Relaxed surfaces of Ba2Ta5O9 (P4/mmm)

Miller indices refer to the conventional cell with roughly a = 4.2 Å, c = 12.2 Å. A slab's termination, or an adsorbate's site, needn't be the most stable one. Unless it was free, the lattice is the bulk crystal's, which may come from another functional.

A (001) slab with Ba2Ta2O8 beyond the crystal's formula (Ba6O26Ta12), relaxed in r2SCAN:
44
Lattice="4.1707 0 0 0 8.3414 0 0 0 32.1297" pbc="T T F"
Ba 2.085 2.085 7.953
O 0 0.363 8.08
O 0 3.808 8.08
Ta 0 4.218 9.863
Ta 0 8.294 9.863
O 2.085 0.029 9.998
O 2.085 4.142 9.998
O 0 6.256 9.951
O 0 2.085 10.149
Ba 2.085 2.085 11.942
Ba 2.085 6.256 11.916
O 0 4.219 11.958
O 0 8.293 11.958
O 0 2.085 13.942
O 2.085 4.175 13.947
O 2.085 8.337 13.947
O 0 6.256 13.954
Ta 0 4.176 14.052
Ta 0 8.336 14.052
Ta 2.085 0 16.065
Ta 0 2.085 16.06
O 2.085 2.085 16.06
Ta 2.085 4.171 16.065
Ta 0 6.256 16.07
O 2.085 6.256 16.07
Ta 0 0.005 18.078
Ta 0 4.166 18.078
O 2.085 0.005 18.183
O 0 2.085 18.176
O 2.085 4.166 18.183
O 0 6.256 18.188
O 0 0.048 20.171
Ba 2.085 2.085 20.214
O 0 4.123 20.171
Ba 2.085 6.256 20.187
O 0 6.256 21.981
O 2.085 4.199 22.131
O 2.085 8.313 22.131
O 0 2.085 22.178
Ta 0 0.048 22.267
Ta 0 4.123 22.267
O 0 4.534 24.05
O 0 7.978 24.05
Ba 2.085 6.256 24.177

A (001) slab with Ta4O5 beyond the crystal's formula (Ba2O14Ta9), relaxed in r2SCAN:
25
Lattice="4.1707 0 0 0 4.1707 0 0 0 32.2564" pbc="T T F"
O 2.085 0 7.935
O 0 2.085 7.935
Ta 0 0 8.068
Ta 2.085 0 10.002
Ta 0 2.085 10.002
O 2.085 2.085 10.061
Ta 0 0 12.005
O 2.085 0 12.153
O 0 2.085 12.153
Ba 2.085 2.085 14.061
O 0 0 14.16
Ta 0 0 16.128
O 2.085 0 16.128
O 0 2.085 16.128
O 0 0 18.097
Ba 2.085 2.085 18.195
O 2.085 0 20.103
O 0 2.085 20.103
Ta 0 0 20.252
O 2.085 2.085 22.195
Ta 2.085 0 22.255
Ta 0 2.085 22.255
Ta 0 0 24.189
O 2.085 0 24.322
O 0 2.085 24.322
